Relaxed structures from a DFT study of W substituting for Si at the (011) twin boundary in C54 TiSi2

They can include metastable forms and reference structures, such as a clean host or a free molecule. Learned potentials proposed many of the starting structures, and made any amorphous part.

A slab (Si127Ti64W), relaxed in r2SCAN with the first 40 atoms held:
192
Lattice="9.5577 5.9227 0 -9.5577 5.9227 0 0 0 36.36" pbc="T T F"
Si 0.636 0.672 14.702
Si -5.349 3.63 14.705
Si -0.57 3.63 14.705
Si 4.209 3.63 14.705
Si -4.143 6.595 14.702
Si 0.636 6.595 14.702
Si 5.415 6.595 14.702
Si -0.57 9.553 14.705
Si -2.964 2.669 15.547
Si 1.815 2.669 15.547
Si -6.527 5.633 15.548
Si -1.748 5.633 15.548
Si 3.031 5.633 15.548
Si 7.81 5.633 15.548
Si -2.964 8.592 15.547
Si 1.815 8.592 15.547
Ti -0.604 1.732 16.701
Ti -4.108 4.691 16.7
Ti 0.671 4.692 16.7
Ti 5.45 4.691 16.7
Ti -5.383 7.656 16.701
Ti -0.604 7.655 16.701
Ti 4.175 7.655 16.701
Ti 0.671 10.614 16.7
Si -2.963 2.673 17.856
Si 1.816 2.673 17.856
Si -6.526 5.635 17.856
Si -1.747 5.635 17.856
Si 3.032 5.635 17.856
Si 7.811 5.635 17.856
Si -2.963 8.596 17.856
Si 1.816 8.596 17.856
Si 0.637 0.671 18.694
Si -5.348 3.632 18.695
Si -0.569 3.632 18.695
Si 4.21 3.632 18.695
Si -4.142 6.594 18.694
Si 0.637 6.594 18.694
Si 5.416 6.594 18.694
Si -0.569 9.555 18.695
Si -0.215 3.078 6.498
Si 4.564 3.079 6.498
Si -0.214 9.001 6.498
Si 4.564 9.001 6.498
Si -5.43 5.341 6.906
Si -0.651 5.34 6.906
Si 4.128 5.341 6.905
Si -0.651 11.263 6.906
Ti -2.95 4.286 7.747
Ti 1.829 4.286 7.747
Ti 6.607 4.286 7.747
Ti 1.829 10.209 7.747
Ti -1.767 1.413 7.801
Ti -6.546 7.336 7.802
Ti -1.767 7.336 7.801
Ti 3.011 7.336 7.801
Si -8.889 6.335 8.735
Si -4.11 6.335 8.735
Si 0.669 6.335 8.734
Si 5.447 6.335 8.734
Si -5.333 3.397 8.818
Si -0.554 3.397 8.818
Si 4.225 3.397 8.818
Si -0.554 9.319 8.818
Si -2.967 2.441 9.727
Si 1.812 2.441 9.728
Si -6.502 5.354 9.726
Si -1.723 5.354 9.726
Si 3.056 5.354 9.726
Si 7.835 5.354 9.726
Si -2.967 8.363 9.727
Si 1.812 8.363 9.727
Ti -0.564 1.477 10.704
Ti -4.131 4.471 10.729
Ti 0.648 4.471 10.729
Ti 5.427 4.471 10.728
Ti -5.343 7.4 10.703
Ti -0.564 7.4 10.704
Ti 4.215 7.4 10.704
Ti 0.648 10.394 10.728
Si -1.753 3.527 11.686
Si 3.026 3.527 11.686
Si -7.727 6.507 11.669
Si -2.947 6.507 11.669
Si 1.831 6.507 11.669
Si 6.61 6.507 11.668
Si -1.752 9.45 11.686
Si 3.026 9.45 11.686
Si 0.622 2.517 12.719
Si -5.333 5.481 12.723
Si -0.555 5.48 12.724
Si 4.225 5.481 12.723
Si -4.157 8.44 12.719
Si 0.621 8.44 12.719
Si 5.4 8.44 12.719
Si -0.554 11.403 12.723
Ti -1.749 1.593 13.671
Ti -2.965 4.553 13.672
Ti 1.814 4.553 13.672
Ti 6.593 4.553 13.672
Ti -6.528 7.516 13.67
Ti -1.749 7.516 13.671
Ti 3.03 7.516 13.671
Ti 1.814 10.476 13.673
Ti -1.742 1.593 19.726
Ti -2.967 4.557 19.723
Ti 1.813 4.557 19.731
Ti 6.593 4.558 19.727
Ti -6.523 7.516 19.732
Ti -1.745 7.517 19.728
Ti 3.032 7.518 19.729
Ti 1.811 10.476 19.728
Si 0.626 2.522 20.678
Si -5.335 5.485 20.677
Si -0.557 5.491 20.686
Si 4.224 5.489 20.675
Si 0.617 8.449 20.692
Si -4.156 8.454 20.683
Si 5.402 8.453 20.675
Si -0.551 11.405 20.686
Si -1.75 3.533 21.707
Si 3.027 3.539 21.731
Si -7.738 6.489 21.727
Si -2.962 6.495 21.718
Si 1.824 6.499 21.727
Si 6.601 6.506 21.715
Si -1.758 9.465 21.727
Si 3.022 9.465 21.725
Ti -0.553 1.499 22.677
Ti -4.153 4.456 22.672
Ti 0.634 4.457 22.679
Ti 5.407 4.472 22.679
Ti -5.343 7.41 22.676
Ti -0.562 7.427 22.709
Ti 4.219 7.428 22.674
Ti 0.618 10.376 22.71
Si -2.946 2.433 23.62
Si 1.831 2.413 23.635
Si -1.762 5.341 23.602
Si -6.541 5.371 23.65
Si 3.028 5.382 23.641
Si 7.807 5.399 23.633
Si -2.979 8.341 23.605
Si 1.841 8.335 23.635
Si 0.625 0.449 24.681
Si -5.327 3.437 24.698
Si -0.534 3.443 24.685
Si 4.232 3.429 24.683
Si -4.164 6.38 24.679
Si 0.669 6.376 24.688
Si 5.41 6.423 24.659
Si -0.61 9.357 24.727
Ti -1.734 7.226 25.546
Ti -1.741 1.438 25.619
Ti 6.582 4.409 25.614
Ti -6.515 7.328 25.638
Ti 3.038 7.326 25.649
Ti 1.856 4.321 25.661
Ti -2.942 4.351 25.672
Ti 1.828 10.244 25.655
Si 0.676 2.295 26.649
Si -0.521 5.245 26.645
Si -5.362 5.302 26.643
Si 4.238 5.302 26.648
Si -4.067 8.218 26.619
Si 0.745 8.141 26.735
Si 5.46 8.212 26.651
Si -0.585 11.301 26.663
W -1.542 9.039 27.408
Si -7.73 6.245 27.54
Si 6.673 6.232 27.533
Si -1.717 3.273 27.645
Si 3.089 3.269 27.641
Si 1.905 6.196 27.589
Si -2.866 6.284 27.574
Si 3.076 9.19 27.635
Ti 5.493 4.208 28.522
Ti -0.546 1.257 28.643
Ti 0.651 4.217 28.598
Ti -4.149 4.29 28.565
Ti 4.264 7.134 28.646
Ti -5.291 7.155 28.628
Ti 0.609 10.168 28.582
Ti -0.435 7.028 28.763
Si -2.843 8.132 29.39
Si 1.818 2.24 29.492
Si -3.036 2.312 29.488
Si 1.847 8.204 29.513
Si -7.285 5.863 29.828
Si -2.509 5.814 29.881
Si 2.182 5.927 29.907
Si 6.903 5.981 29.869
